Relaxed structures: Ca2Co2CuO5

In Ca2Co2CuO5, every Ca atom was replaced by Mg, Zn or Sr. Each began in the structure of Ca2Co2CuO5, and the atoms and the lattice relaxed within its symmetry.

Mg2Co2CuO5 (Amm2), spin-polarized, unstable to distortion according to a learned potential, relaxed in PBEsol (VASP) (doubtful: it relaxed to a cell whose proportions differ from the given one's by over 8%):
{"group": "Amm2", "cell": {"a": 2.852, "b": 3.795, "c": 18.144}, "sites": [["Co", "2b", 0.5, 0, 0.503], ["Co", "2b", 0.5, 0, 0.701], ["Cu", "2b", 0.5, 0, 0.2976], ["Mg", "2a", 0, 0, 0.0998], ["Mg", "2a", 0, 0, 0.8993], ["O", "2b", 0.5, 0, 0.002], ["O", "2b", 0.5, 0, 0.1867], ["O", "2b", 0.5, 0, 0.4031], ["O", "2b", 0.5, 0, 0.6019], ["O", "2b", 0.5, 0, 0.8057]]}

Zn2Co2CuO5 (Amm2), spin-polarized, unstable to distortion according to a learned potential, relaxed in PBEsol (VASP):
{"group": "Amm2", "cell": {"a": 2.837, "b": 3.84, "c": 18.14}, "sites": [["Co", "2b", 0.5, 0, 0.5032], ["Co", "2b", 0.5, 0, 0.7001], ["Cu", "2b", 0.5, 0, 0.2988], ["O", "2b", 0.5, 0, 0.002], ["O", "2b", 0.5, 0, 0.188], ["O", "2b", 0.5, 0, 0.4036], ["O", "2b", 0.5, 0, 0.6018], ["O", "2b", 0.5, 0, 0.8043], ["Zn", "2a", 0, 0, 0.0999], ["Zn", "2a", 0, 0, 0.8983]]}

Sr2Co2CuO5 (Amm2), spin-polarized, relaxed in PBEsol (VASP) (doubtful):
{"group": "Amm2", "cell": {"a": 3.539, "b": 3.805, "c": 19.013}, "sites": [["Co", "2b", 0.5, 0, 0.5026], ["Co", "2b", 0.5, 0, 0.6953], ["Cu", "2b", 0.5, 0, 0.3021], ["O", "2b", 0.5, 0, 0.0011], ["O", "2b", 0.5, 0, 0.201], ["O", "2b", 0.5, 0, 0.4039], ["O", "2b", 0.5, 0, 0.5998], ["O", "2b", 0.5, 0, 0.7935], ["Sr", "2a", 0, 0, 0.1015], ["Sr", "2a", 0, 0, 0.8992]]}

Sr2Co2CuO5 (Amm2), held on the lattice of Ca2Co2CuO5, spin-polarized, relaxed in r2SCAN (VASP):
{"group": "Amm2", "cell": {"a": 3.204, "b": 3.823, "c": 19.219}, "sites": [["Co", "2b", 0.5, 0, 0.5009], ["Co", "2b", 0.5, 0, 0.6988], ["Cu", "2b", 0.5, 0, 0.3009], ["O", "2b", 0.5, 0, 0.0002], ["O", "2b", 0.5, 0, 0.2028], ["O", "2b", 0.5, 0, 0.3997], ["O", "2b", 0.5, 0, 0.6026], ["O", "2b", 0.5, 0, 0.7951], ["Sr", "2a", 0, 0, 0.1013], ["Sr", "2a", 0, 0, 0.8977]]}

Sr2Co2CuO5 (Amm2), held on the lattice of Ca2Co2CuO5, spin-polarized, relaxed in PBEsol (VASP) (doubtful):
{"group": "Amm2", "cell": {"a": 3.189, "b": 3.758, "c": 18.937}, "sites": [["Co", "2b", 0.5, 0, 0.502], ["Co", "2b", 0.5, 0, 0.6963], ["Cu", "2b", 0.5, 0, 0.302], ["O", "2b", 0.5, 0, 0.0005], ["O", "2b", 0.5, 0, 0.2025], ["O", "2b", 0.5, 0, 0.4033], ["O", "2b", 0.5, 0, 0.5998], ["O", "2b", 0.5, 0, 0.7938], ["Sr", "2a", 0, 0, 0.1009], ["Sr", "2a", 0, 0, 0.8988]]}
